Relaxed crystal structures

MgGa2Se4 (I-4), relaxed in r2SCAN:
{"group": "I-4", "cell": {"a": 5.761, "c": 10.804}, "sites": [["Mg", "2a", 0, 0, 0], ["Ga", "2b", 0, 0, 0.5], ["Ga", "2c", 0, 0.5, 0.25], ["Se", "8g", 0.2334, 0.2416, 0.6345]]}

CaAl2O4 (C2221), relaxed in r2SCAN:
{"group": "C222_1", "cell": {"a": 4.583, "b": 9.315, "c": 8.495}, "sites": [["Ca", "4b", 0, 0.0364, 0.25], ["Al", "8c", 0.0682, 0.3454, 0.0555], ["O", "4a", 0.768, 0, 0], ["O", "4b", 0, 0.3938, 0.25], ["O", "8c", 0.232, 0.3155, 0.5666]]}
